Relaxed structures: Fd-3m Ge(110) on Cc Ga2Se3(010)

2 cells of Ge(110) on 1 of Ga2Se3(010), with [1-12] along [001]; the film is strained by −2.8% and −4.2% in the plane and +2.8% along its normal. The learned potential PET-MAD placed the film on the substrate, for up to three pairs of terminations. DFT then relaxed up to 6 Å on each side of the interface, with the rest of the substrate held and the rest of the film rigid, and the same atoms of each slab alone.

The interface (Ga16Ge44H4Se24), relaxed in r2SCAN+rVV10:
88
Lattice="6.6577 0 0 -2.1419 6.3271 0 0 0 60.48" pbc="T T F"
Se 2.2 5.337 7.598
Se 0.116 2.292 7.751
Ga 6.29 0.073 8.206
Se 3.291 2.235 9.583
Ga 5.602 2.98 9.687
Ga 1.281 6.078 9.667
Se -1.085 5.409 9.871
Ga 2.27 3.164 11.61
Se 0.042 2.112 11.7
Se 2.345 5.493 11.682
Se 3.365 2.11 13.543
Ga 5.58 3.166 13.608
Se -0.95 5.497 13.563
Se 2.21 5.426 15.425
Ga 4.553 6.135 15.501
Se -0.048 2.263 15.648
Ga 2.296 2.971 15.573
Ga 3.322 0.002 17.465
Se 3.45 2.333 17.51
Se -1.035 5.274 17.53
Ga 6.651 0.002 19.44
Se 0.121 2.333 19.396
Se 2.294 5.274 19.376
Se 3.281 2.263 21.258
Ga 5.624 2.971 21.333
Ga 1.225 6.135 21.405
Se -1.119 5.426 21.48
Ga 2.251 3.166 23.298
Se 2.379 5.497 23.342
Se 0.036 2.11 23.362
Se 3.371 2.132 25.24
Se -0.92 5.511 25.243
Ga -1.064 3.187 25.264
Se 2.238 5.475 27.099
Ga 2.268 3.044 27.229
Ga -2.053 6.123 27.206
Se -0.041 2.267 27.302
Se 3.547 2.28 29.14
Se -0.983 5.242 29.199
Ga 1.279 6.158 29.282
Ge -0.085 2.324 30.795
Ge 2.244 2.897 31.242
Ge 2.473 5.3 31.197
Ge -1.983 6.273 31.267
Ge -0.793 2.86 33.102
Ge 3.566 2.149 33.174
Ge -0.861 5.263 33.192
Ge 1.39 6.078 33.226
Ge 0.197 2.14 35.209
Ge 2.47 2.898 35.22
Ge 2.478 5.291 35.24
Ge -1.921 6.071 35.227
Ge 3.538 2.134 37.268
Ge -0.848 2.898 37.267
Ge -0.861 5.298 37.268
Ge 1.41 6.061 37.267
Ge 0.21 2.134 39.325
Ge 2.481 2.898 39.325
Ge 2.468 5.298 39.325
Ge -1.919 6.061 39.325
Ge 3.538 2.134 41.382
Ge -0.848 2.898 41.382
Ge -0.861 5.298 41.382
Ge 1.41 6.061 41.382
Ge 0.21 2.134 43.44
Ge 2.481 2.898 43.439
Ge 2.468 5.298 43.44
Ge -1.919 6.061 43.439
Ge 3.538 2.134 45.497
Ge -0.848 2.898 45.496
Ge -0.861 5.298 45.497
Ge 1.41 6.061 45.496
Ge 0.21 2.134 47.549
Ge 2.48 2.898 47.549
Ge 2.468 5.298 47.549
Ge -1.919 6.061 47.549
Ge 3.535 2.138 49.603
Ge -0.844 2.896 49.602
Ge -0.865 5.301 49.603
Ge 1.414 6.059 49.602
Ge 0.211 2.131 51.652
Ge 2.475 2.901 51.651
Ge 2.469 5.294 51.652
Ge -1.925 6.065 51.651
H 3.272 2.335 52.838
H -0.587 2.696 52.838
H -1.128 5.499 52.838
H 1.671 5.859 52.838

The strained slab of Fd-3m Ge(110) alone (Ge44H4), relaxed in r2SCAN+rVV10:
48
Lattice="6.6577 0 0 -2.1419 6.3271 0 0 0 35.84" pbc="T T F"
Ge -0.064 2.31 6.85
Ge 2.194 5.474 6.85
Ge 6.465 0.012 7.697
Ge 2.065 3.175 7.697
Ge -0.802 2.874 9.214
Ge 1.455 6.037 9.214
Ge 3.524 2.149 9.325
Ge -0.876 5.313 9.325
Ge 0.2 2.144 11.331
Ge 2.458 5.308 11.331
Ge 2.484 2.899 11.391
Ge -1.916 6.063 11.391
Ge 3.553 2.126 13.416
Ge -0.834 2.889 13.416
Ge -0.847 5.289 13.416
Ge 1.424 6.053 13.416
Ge 0.224 2.126 15.473
Ge 2.495 2.889 15.473
Ge 2.482 5.289 15.473
Ge -1.905 6.053 15.473
Ge 3.553 2.126 17.531
Ge -0.834 2.889 17.53
Ge -0.847 5.289 17.531
Ge 1.424 6.053 17.53
Ge 0.224 2.126 19.588
Ge 2.495 2.889 19.588
Ge 2.482 5.289 19.588
Ge -1.905 6.053 19.588
Ge 3.553 2.126 21.645
Ge -0.834 2.889 21.645
Ge -0.847 5.289 21.645
Ge 1.424 6.053 21.645
Ge 0.225 2.126 23.697
Ge 2.495 2.889 23.698
Ge 2.483 5.289 23.697
Ge -1.905 6.053 23.698
Ge 3.549 2.129 25.752
Ge -0.829 2.888 25.751
Ge -0.851 5.293 25.752
Ge 1.429 6.051 25.751
Ge 0.226 2.123 27.8
Ge 2.489 2.893 27.8
Ge 2.484 5.286 27.8
Ge -1.911 6.056 27.8
H 3.286 2.327 28.986
H -0.573 2.688 28.986
H -1.113 5.491 28.986
H 1.685 5.851 28.986
